Relaxed structures: Fm-3m SrS(100) on Fm-3m PbSe(100)

5 cells of SrS(100) on 5 of PbSe(100), with [03-1] along [01-3]; the film is strained by +2.0% and +2.0% in the plane and −0.5% along its normal. The learned potential PET-MAD placed the film on the substrate, for up to three pairs of terminations. DFT then relaxed up to 6 Å on each side of the interface, with the rest of the substrate held and the rest of the film rigid, and the same atoms of each slab alone.

The interface (40 Pb, 30 S, 40 Se and 30 Sr atoms), relaxed in r2SCAN+rVV10:
140
Lattice="4.3452 8.6904 0 -8.6904 4.3452 0 0 0 53.76" pbc="T T F"
Pb -2.178 2.171 7.095
Se -4.348 4.338 7.075
Se -0.002 4.338 7.075
Pb -6.523 6.516 7.095
Pb -2.178 6.516 7.095
Pb 2.167 6.516 7.095
Se -4.348 8.683 7.075
Se -0.003 8.683 7.075
Pb -2.178 10.861 7.095
Se -4.348 13.028 7.075
Se -2.177 2.169 9.98
Pb -4.349 4.345 9.972
Pb -0.003 4.345 9.972
Se -6.522 6.514 9.98
Se -2.177 6.514 9.98
Se 2.168 6.514 9.98
Pb -4.349 8.69 9.972
Pb -0.003 8.69 9.972
Pb 4.342 8.69 9.972
Se -2.177 10.859 9.98
Se 0 0 13.181
Pb -2.173 2.173 13.181
Se -4.345 4.345 13.181
Se 0 4.345 13.181
Pb -6.518 6.518 13.181
Pb -2.173 6.518 13.181
Pb 2.173 6.518 13.181
Se -4.345 8.69 13.181
Se 0 8.69 13.181
Pb -2.173 10.863 13.181
Pb 0 0 16.254
Se -2.173 2.173 16.254
Pb -4.345 4.345 16.254
Pb 0 4.345 16.254
Se -6.518 6.518 16.254
Se -2.173 6.518 16.254
Se 2.173 6.518 16.254
Pb -4.345 8.69 16.254
Pb 0 8.69 16.254
Se -2.173 10.863 16.254
Se 0 0 19.326
Pb -2.173 2.173 19.326
Se -4.345 4.345 19.326
Se 0 4.345 19.326
Pb -6.518 6.518 19.326
Pb -2.173 6.518 19.326
Pb 2.173 6.518 19.326
Se -4.345 8.69 19.326
Se 0 8.69 19.326
Pb -2.173 10.863 19.326
Pb 0 0 22.399
Se -2.173 2.173 22.399
Pb -4.345 4.345 22.399
Pb 0 4.345 22.399
Se -6.518 6.518 22.399
Se -2.173 6.518 22.399
Se 2.173 6.518 22.399
Pb -4.345 8.69 22.399
Pb 0 8.69 22.399
Se -2.173 10.863 22.399
Se 0.006 4.335 25.461
Pb -2.166 10.851 25.474
Pb -2.121 2.197 25.574
Se -4.361 4.337 25.582
Pb -2.131 6.465 25.576
Pb 2.134 6.473 25.579
Pb -6.545 6.553 25.576
Se -4.316 8.677 25.586
Se 0.009 8.702 25.585
Se -4.341 13.002 25.584
Se -2.078 2.155 28.505
Pb -4.529 4.424 28.478
Se -2.174 6.417 28.508
Se 2.093 6.518 28.509
Se -6.501 6.591 28.508
Pb -4.139 8.584 28.486
Pb 0.105 8.877 28.483
Se -2.167 10.851 28.515
Pb -4.426 12.833 28.48
Pb 0.012 4.336 28.665
S 0.003 4.335 31.637
Sr -0.472 1.296 31.764
Sr -3.037 4.81 31.762
S -6.034 5.159 31.778
Sr 0.478 7.372 31.762
S -2.655 7.856 31.776
Sr -5.65 8.205 31.764
S 0.827 10.368 31.775
Sr -2.171 10.853 31.761
S -5.167 11.335 31.778
S -0.433 1.318 34.709
Sr 0.002 4.335 34.732
S -3.014 4.77 34.708
Sr -6.076 5.188 34.723
S 0.437 7.352 34.708
Sr -2.61 7.827 34.723
S -5.671 8.245 34.709
Sr 0.856 10.413 34.722
Sr -5.196 11.292 34.723
S -2.17 10.852 34.753
Sr -0.433 1.293 37.714
S 0.002 4.335 37.714
Sr -3.04 4.769 37.714
S -6.081 5.204 37.714
Sr 0.436 7.377 37.714
S -2.605 7.811 37.714
Sr -5.647 8.246 37.714
S 0.871 10.418 37.714
Sr -2.171 10.853 37.714
S -5.212 11.287 37.714
S -0.433 1.293 40.712
Sr 0.002 4.335 40.712
S -3.04 4.769 40.712
Sr -6.081 5.204 40.712
S 0.436 7.377 40.712
Sr -2.605 7.811 40.712
S -5.647 8.246 40.712
Sr 0.871 10.418 40.712
S -2.171 10.853 40.712
Sr -5.212 11.287 40.712
Sr -0.425 1.296 43.715
S 0.005 4.336 43.702
Sr -3.033 4.772 43.715
S -6.078 5.205 43.702
Sr 0.444 7.379 43.715
S -2.602 7.812 43.702
Sr -5.64 8.248 43.715
S 0.874 10.42 43.702
Sr -2.164 10.856 43.715
S -5.209 11.289 43.702
Sr 0.005 4.334 46.633
Sr -6.078 5.203 46.633
Sr -2.602 7.81 46.633
Sr 0.874 10.418 46.633
Sr -5.209 11.287 46.633
S -0.429 1.293 46.682
S -3.036 4.77 46.682
S 0.44 7.377 46.682
S -5.643 8.246 46.682
S -2.167 10.853 46.682

The strained slab of Fm-3m SrS(100) alone (30 S and 30 Sr atoms), relaxed in r2SCAN+rVV10:
60
Lattice="4.3452 8.6904 0 -8.6904 4.3452 0 0 0 28" pbc="T T F"
S 0.005 4.336 6.527
S -6.077 5.204 6.528
S -2.601 7.81 6.528
S 0.874 10.419 6.528
S -5.209 11.287 6.527
Sr -0.429 1.291 6.578
Sr -3.036 4.768 6.577
Sr 0.44 7.376 6.577
Sr -5.646 8.245 6.577
Sr -2.168 10.851 6.577
S -0.431 1.295 9.514
Sr 0.005 4.335 9.498
S -3.037 4.771 9.514
Sr -6.08 5.205 9.497
S 0.437 7.377 9.514
Sr -2.604 7.811 9.497
S -5.645 8.247 9.514
Sr 0.873 10.419 9.497
S -2.169 10.854 9.514
Sr -5.21 11.287 9.497
Sr -0.432 1.294 12.504
S 0.002 4.336 12.504
Sr -3.039 4.77 12.504
S -6.081 5.205 12.504
Sr 0.437 7.377 12.504
S -2.605 7.812 12.504
Sr -5.647 8.246 12.504
S 0.871 10.419 12.504
Sr -2.17 10.853 12.504
S -5.212 11.288 12.504
S -0.432 1.294 15.502
Sr 0.002 4.336 15.502
S -3.039 4.77 15.502
Sr -6.081 5.205 15.502
S 0.437 7.377 15.502
Sr -2.605 7.812 15.502
S -5.647 8.246 15.502
Sr 0.871 10.419 15.502
S -2.17 10.853 15.502
Sr -5.212 11.288 15.502
Sr -0.425 1.297 18.506
S 0.005 4.337 18.492
Sr -3.032 4.773 18.506
S -6.078 5.206 18.492
Sr 0.444 7.38 18.506
S -2.602 7.813 18.492
Sr -5.639 8.249 18.506
S 0.874 10.42 18.492
Sr -2.163 10.856 18.506
S -5.209 11.289 18.492
Sr 0.006 4.335 21.424
Sr -6.078 5.204 21.424
Sr -2.602 7.811 21.424
Sr 0.875 10.418 21.424
Sr -5.209 11.287 21.424
S -0.429 1.294 21.473
S -3.036 4.77 21.473
S 0.44 7.377 21.473
S -5.643 8.246 21.473
S -2.167 10.854 21.473
